Relaxed crystal structures

ZnSc6N4 (I4/mmm), relaxed in r2SCAN:
{"group": "I4/mmm", "cell": {"a": 3.204, "c": 29.299}, "sites": [["Zn", "2a", 0, 0, 0], ["Sc", "4e", 0, 0, 0.4417], ["Sc", "4e", 0, 0, 0.1382], ["Sc", "4e", 0, 0, 0.2875], ["N", "4e", 0, 0, 0.3673], ["N", "4e", 0, 0, 0.2114]]}

Sc6RuN4 (I4/mmm), relaxed in r2SCAN:
{"group": "I4/mmm", "cell": {"a": 3.202, "c": 28.716}, "sites": [["Ru", "2a", 0, 0, 0], ["Sc", "4e", 0, 0, 0.4465], ["Sc", "4e", 0, 0, 0.1357], ["Sc", "4e", 0, 0, 0.2883], ["N", "4e", 0, 0, 0.369], ["N", "4e", 0, 0, 0.2105]]}

Sc6RhN4 (I4/mmm), relaxed in r2SCAN:
{"group": "I4/mmm", "cell": {"a": 3.207, "c": 28.682}, "sites": [["Rh", "2a", 0, 0, 0], ["Sc", "4e", 0, 0, 0.4453], ["Sc", "4e", 0, 0, 0.1362], ["Sc", "4e", 0, 0, 0.2881], ["N", "4e", 0, 0, 0.3699], ["N", "4e", 0, 0, 0.2105]]}

Lu6RhN4 (I4/mmm), relaxed in r2SCAN:
{"group": "I4/mmm", "cell": {"a": 3.37, "c": 30.027}, "sites": [["Rh", "2a", 0, 0, 0], ["Lu", "4e", 0, 0, 0.4468], ["Lu", "4e", 0, 0, 0.1352], ["Lu", "4e", 0, 0, 0.2884], ["N", "4e", 0, 0, 0.3699], ["N", "4e", 0, 0, 0.2102]]}

PtSc6N4 (I4/mmm), relaxed in r2SCAN:
{"group": "I4/mmm", "cell": {"a": 3.241, "c": 28.476}, "sites": [["Pt", "2a", 0, 0, 0], ["Sc", "4e", 0, 0, 0.4451], ["Sc", "4e", 0, 0, 0.1363], ["Sc", "4e", 0, 0, 0.2881], ["N", "4e", 0, 0, 0.3702], ["N", "4e", 0, 0, 0.2104]]}

CuSc6N4 (I4/mmm), relaxed in r2SCAN:
{"group": "I4/mmm", "cell": {"a": 3.2, "c": 28.892}, "sites": [["Cu", "2a", 0, 0, 0], ["Sc", "4e", 0, 0, 0.4448], ["Sc", "4e", 0, 0, 0.1368], ["Sc", "4e", 0, 0, 0.288], ["N", "4e", 0, 0, 0.3692], ["N", "4e", 0, 0, 0.2108]]}

Ti6ReN4 (I4/mmm), relaxed in PBEsol:
{"group": "I4/mmm", "cell": {"a": 3.01, "c": 26.769}, "sites": [["Re", "2a", 0, 0, 0], ["Ti", "4e", 0, 0, 0.4442], ["Ti", "4e", 0, 0, 0.1343], ["Ti", "4e", 0, 0, 0.2906], ["N", "4e", 0, 0, 0.3675], ["N", "4e", 0, 0, 0.2111]]}

Sc6SiN4 (I4/mmm), relaxed in PBEsol:
{"group": "I4/mmm", "cell": {"a": 3.183, "c": 28.701}, "sites": [["Si", "2a", 0, 0, 0], ["Sc", "4e", 0, 0, 0.4423], ["Sc", "4e", 0, 0, 0.1376], ["Sc", "4e", 0, 0, 0.2876], ["N", "4e", 0, 0, 0.3694], ["N", "4e", 0, 0, 0.2107]]}

AlTi6N4 (P63/mmc), relaxed in r2SCAN:
{"group": "P6_3/mmc", "cell": {"a": 2.989, "c": 32.899}, "sites": [["Al", "2b", 0, 0, 0.25], ["Ti", "4f", "1/3", "2/3", 0.1821], ["N", "4f", "2/3", "1/3", 0.1477], ["Ti", "4e", 0, 0, 0.1098], ["N", "4f", "1/3", "2/3", 0.0723], ["Ti", "4f", "2/3", "1/3", 0.0373]]}

AlHf6N4 (P63/mmc), relaxed in r2SCAN:
{"group": "P6_3/mmc", "cell": {"a": 3.191, "c": 35.123}, "sites": [["Al", "2c", "1/3", "2/3", 0.25], ["Hf", "4e", 0, 0, 0.1855], ["N", "4f", "2/3", "1/3", 0.1476], ["Hf", "4f", "1/3", "2/3", 0.1115], ["N", "4e", 0, 0, 0.0749], ["Hf", "4f", "2/3", "1/3", 0.0353]]}

AlHf6N4 (R-3m), relaxed in PBEsol:
{"group": "R-3m", "cell": {"a": 3.174, "c": 52.529}, "sites": [["Al", "3b", 0, 0, 0.5], ["Hf", "6c", 0, 0, 0.1229], ["Hf", "6c", 0, 0, 0.4072], ["Hf", "6c", 0, 0, 0.3096], ["N", "6c", 0, 0, 0.235], ["N", "6c", 0, 0, 0.0493]]}

InHf6N4 (R-3m), no spin, relaxed in r2SCAN:
{"group": "R-3m", "cell": {"a": 3.203, "c": 53.773}, "sites": [["In", "3a", 0, 0, 0], ["Hf", "6c", 0, 0, 0.094], ["Hf", "6c", 0, 0, 0.1897], ["Hf", "6c", 0, 0, 0.3793], ["N", "6c", 0, 0, 0.2629], ["N", "6c", 0, 0, 0.4512]]}

InHf6N4 (R-3m), relaxed in PBEsol:
{"group": "R-3m", "cell": {"a": 3.189, "c": 53.281}, "sites": [["In", "3a", 0, 0, 0], ["Hf", "6c", 0, 0, 0.094], ["Hf", "6c", 0, 0, 0.19], ["Hf", "6c", 0, 0, 0.3794], ["N", "6c", 0, 0, 0.2634], ["N", "6c", 0, 0, 0.4516]]}

NiSc6N4 (I4/mmm), relaxed in r2SCAN:
{"group": "I4/mmm", "cell": {"a": 3.2, "c": 28.351}, "sites": [["Ni", "2a", 0, 0, 0], ["Sc", "4e", 0, 0, 0.4478], ["Sc", "4e", 0, 0, 0.1348], ["Sc", "4e", 0, 0, 0.2886], ["N", "4e", 0, 0, 0.3714], ["N", "4e", 0, 0, 0.21]]}

LiMg6N4 (P-43m), relaxed in PBEsol:
{"group": "P-43m", "cell": {"a": 5.125}, "sites": [["Li", "1a", 0, 0, 0], ["Mg", "3c", 0, 0.5, 0.5], ["Mg", "3d", 0.5, 0, 0], ["N", "4e", 0.2384, 0.2384, 0.2384]]}

CoSc6N4 (I4/mmm), relaxed in r2SCAN:
{"group": "I4/mmm", "cell": {"a": 3.193, "c": 28.546}, "sites": [["Co", "2a", 0, 0, 0], ["Sc", "4e", 0, 0, 0.4476], ["Sc", "4e", 0, 0, 0.135], ["Sc", "4e", 0, 0, 0.2885], ["N", "4e", 0, 0, 0.3702], ["N", "4e", 0, 0, 0.2102]]}
